Relaxed crystal structures

SbF3 (Ama2), relaxed in rev-vdW-DF2:
{"group": "Ama2", "cell": {"a": 7.183, "b": 7.404, "c": 4.885}, "sites": [["Sb", "4b", 0.25, 0.2119, 0], ["F", "4b", 0.25, 0.4637, 0.1522], ["F", "8c", 0.0668, 0.3046, 0.7246]]}

NaSb3F10 (P63), relaxed in rev-vdW-DF2:
{"group": "P6_3", "cell": {"a": 8.283, "c": 7.528}, "sites": [["Na", "2b", "1/3", "2/3", 0.19], ["Sb", "6c", 0.7796, 0.6603, 0.2644], ["F", "6c", 0.7979, 0.6017, 0.5152], ["F", "6c", 0.5043, 0.5389, 0.3023], ["F", "6c", 0.7742, 0.8873, 0.3599], ["F", "2b", "1/3", "2/3", 0.7365]]}

BiSbF6 (Pmn21), relaxed in rev-vdW-DF2:
{"group": "Pmn2_1", "cell": {"a": 7.322, "b": 7.991, "c": 3.967}, "sites": [["Bi", "2a", 0, 1.008, 0], ["Sb", "2a", 0, 0.5146, 0.7012], ["F", "2a", 0, 0.2902, 0.031], ["F", "2a", 0, 0.7823, 0.6069], ["F", "4b", 0.1787, 0.0826, 0.5556], ["F", "4b", 0.1773, 0.5911, 0.0595]]}

SbF3 (Pnma), relaxed in rev-vdW-DF2:
{"group": "Pnma", "cell": {"a": 8.448, "b": 7.207, "c": 4.301}, "sites": [["Sb", "4c", 0.226, 0.25, 0.1752], ["F", "4c", 0.4379, 0.25, 0.3999], ["F", "8d", 0.1619, 0.0654, 0.4988]]}

BaSbF (Imm2), relaxed in rev-vdW-DF2:
{"group": "Imm2", "cell": {"a": 4.502, "b": 16.877, "c": 4.546}, "sites": [["Ba", "4d", 0, 0.1643, 0], ["F", "4d", 0, 0.2493, 0.4996], ["Sb", "2a", 0, 0, 0.4976], ["Sb", "2b", 0, 0.5, 0.5588]]}

Cs4SnSbF3 (P3m1), relaxed in rev-vdW-DF2:
{"group": "P3m1", "cell": {"a": 4.385, "c": 17.139}, "sites": [["Cs", "1a", 0, 0, 0], ["Sb", "1b", "1/3", "2/3", 0.1641], ["Sn", "1c", "2/3", "1/3", 0.2478], ["Cs", "1a", 0, 0, 0.4178], ["F", "1b", "1/3", "2/3", 0.5128], ["Cs", "1c", "2/3", "1/3", 0.612], ["F", "1a", 0, 0, 0.7074], ["Cs", "1b", "1/3", "2/3", 0.806], ["F", "1c", "2/3", "1/3", 0.902]]}

Cs4PbSbF3 (P3m1), relaxed in rev-vdW-DF2:
{"group": "P3m1", "cell": {"a": 4.448, "c": 16.932}, "sites": [["Cs", "1a", 0, 0, 0], ["Sb", "1b", "1/3", "2/3", 0.162], ["Pb", "1c", "2/3", "1/3", 0.2503], ["Cs", "1a", 0, 0, 0.4216], ["F", "1b", "1/3", "2/3", 0.5133], ["Cs", "1c", "2/3", "1/3", 0.6146], ["F", "1a", 0, 0, 0.7064], ["Cs", "1b", "1/3", "2/3", 0.8072], ["F", "1c", "2/3", "1/3", 0.8995]]}

Ba2SbTe2F3 (Aem2), relaxed in rev-vdW-DF2:
{"group": "Aem2", "cell": {"a": 21.975, "b": 6.223, "c": 6.268}, "sites": [["Ba", "4c", 0.0699, 0.25, 0], ["Ba", "4c", 0.2078, 0.25, 0.499], ["Sb", "4c", 0.4077, 0.25, 0.0053], ["Te", "4c", 0.2812, 0.25, 0.9987], ["Te", "4c", 0.4292, 0.25, 0.4641], ["F", "4a", 0, 0, 0.2502], ["F", "8d", 0.1392, 0.0004, 0.7497]]}

Ba2SbTe2F3 (Pmn21), no spin, relaxed in rev-vdW-DF2:
{"group": "Pmn2_1", "cell": {"a": 4.398, "b": 21.932, "c": 4.454}, "sites": [["Ba", "2a", 0, 0.0699, 0], ["Ba", "2a", 0, 0.7922, -0.0013], ["Te", "2a", 0, 0.281, -0.0018], ["Sb", "2a", 0, 0.4077, 0.0138], ["Te", "2a", 0, 0.5719, 0.9479], ["F", "2a", 0, 0.0004, 0.5001], ["F", "2a", 0, 0.1389, 0.5002], ["F", "2a", 0, 0.8604, 0.4992]]}

Sr2SbTe2F3 (P4/nmm), relaxed in rev-vdW-DF2:
{"group": "P4/nmm", "origin": 2, "cell": {"a": 4.249, "c": 21.244}, "sites": [["Sr", "2c", 0.25, 0.25, 0.0668], ["Sr", "2c", 0.25, 0.25, 0.802], ["Sb", "2c", 0.25, 0.25, 0.4028], ["Te", "2c", 0.25, 0.25, 0.2716], ["Te", "2c", 0.25, 0.25, 0.571], ["F", "2a", 0.75, 0.25, 0], ["F", "4f", 0.75, 0.25, 0.1329]]}

Ba5Sb2Te4F8 (Fmm2), relaxed in rev-vdW-DF2:
{"group": "Fmm2", "cell": {"a": 50.058, "b": 6.223, "c": 6.264}, "sites": [["Ba", "4a", 0, 0, 0], ["F", "16e", 0.0307, 0.25, 0.25], ["Ba", "8d", 0.0614, 0, 0.5], ["F", "16e", 0.0919, 0.2497, 0.2498], ["Ba", "8d", 0.122, 0, 0.9992], ["Te", "8d", 0.1542, 0, 0.4989], ["Sb", "8d", 0.2098, 0, 0.5119], ["Te", "8d", 0.2188, 0, 0.9698]]}

Ra2SbTe2F3 (Aem2), relaxed in r2SCAN+rVV10:
{"group": "Aem2", "cell": {"a": 22.301, "b": 6.321, "c": 6.441}, "sites": [["Ra", "4c", 0.0711, 0.25, 0], ["Ra", "4c", 0.2117, 0.25, 0.4987], ["Sb", "4c", 0.4085, 0.25, 0.0219], ["Te", "4c", 0.2853, 0.25, 0.998], ["Te", "4c", 0.4268, 0.25, 0.4595], ["F", "4a", 0, 0, 0.2501], ["F", "8d", 0.1417, 0.0006, 0.7497]]}

Ra2SbTe2F3 (Aem2), relaxed in rev-vdW-DF2:
{"group": "Aem2", "cell": {"a": 22.312, "b": 6.339, "c": 6.432}, "sites": [["Ra", "4c", 0.0716, 0.25, 0], ["Ra", "4c", 0.2132, 0.25, 0.499], ["Sb", "4c", 0.4113, 0.25, 0.0226], ["Te", "4c", 0.2869, 0.25, 0.9982], ["Te", "4c", 0.4285, 0.25, 0.4693], ["F", "4a", 0, 0, 0.25], ["F", "8d", 0.1427, 0.0004, 0.7498]]}

Ba5Sb2Te5F6 (Cm), relaxed in rev-vdW-DF2:
{"group": "Cm", "cell": {"a": 6.251, "b": 6.211, "c": 25.844, "beta": 90.02}, "sites": [["Ba", "2a", 0, 0, 0], ["F", "4b", 0.2507, 0.2497, 0.0577], ["Ba", "2a", 0.5009, 0, 0.1148], ["Te", "2a", 0.0011, 0, 0.1915], ["Ba", "2a", 0.5012, 0, 0.2682], ["F", "4b", 0.2513, 0.25, 0.326], ["Ba", "2a", 0.0013, 0, 0.3849], ["F", "4b", 0.2513, 0.2503, 0.444], ["Ba", "2a", 0.5008, 0, 0.5025], ["Te", "2a", 1.0008, 0, 0.5651], ["Sb", "2a", 0.0074, 0, 0.6727], ["Te", "2a", 0.4682, 0, 0.6911], ["Te", "2a", 0.9679, 0, 0.8116], ["Sb", "2a", 0.5072, 0, 0.8298], ["Te", "2a", 0.4997, 0, 0.9374]]}

Ba5Sb2Te5F6 (P4mm), relaxed in rev-vdW-DF2:
{"group": "P4mm", "cell": {"a": 4.397, "c": 25.778}, "sites": [["Ba", "1a", 0, 0, 0], ["Ba", "1a", 0, 0, 0.1538], ["Ba", "1a", 0, 0, 0.3892], ["Ba", "1b", 0.5, 0.5, 0.2711], ["Ba", "1b", 0.5, 0.5, 0.8847], ["Sb", "1a", 0, 0, 0.7125], ["Sb", "1b", 0.5, 0.5, 0.5614], ["Te", "1a", 0, 0, 0.5782], ["Te", "1a", 0, 0, 0.8208], ["Te", "1b", 0.5, 0.5, 0.0769], ["Te", "1b", 0.5, 0.5, 0.4531], ["Te", "1b", 0.5, 0.5, 0.6958], ["F", "2c", 0.5, 0, 0.2119], ["F", "2c", 0.5, 0, 0.3305], ["F", "2c", 0.5, 0, 0.9426]]}

Ba5Sb2Te5F6 (Pm), relaxed in rev-vdW-DF2:
{"group": "Pm", "cell": {"a": 4.441, "b": 4.399, "c": 25.818, "beta": 91.42}, "sites": [["Ba", "1a", 0, 0, 0], ["F", "1a", 0.5077, 0, 0.0573], ["F", "1b", 0.0066, 0.5, 0.0578], ["Ba", "1b", 0.5149, 0.5, 0.1144], ["Te", "1a", 0.0239, 0, 0.1911], ["Ba", "1b", 0.5328, 0.5, 0.2679], ["F", "1a", 0.5407, 0, 0.3258], ["F", "1b", 0.0409, 0.5, 0.3253], ["Ba", "1a", 0.0489, 0, 0.3844], ["F", "1a", 0.5575, 0, 0.4431], ["F", "1b", 0.0564, 0.5, 0.4436], ["Ba", "1b", 0.5644, 0.5, 0.5017], ["Te", "1a", 0.0732, 0, 0.5642], ["Sb", "1a", 0.1057, 0, 0.672], ["Te", "1b", 0.539, 0.5, 0.6912], ["Te", "1a", 0.0249, 0, 0.8106], ["Sb", "1b", 0.4581, 0.5, 0.8297], ["Te", "1b", 0.4915, 0.5, 0.9374]]}
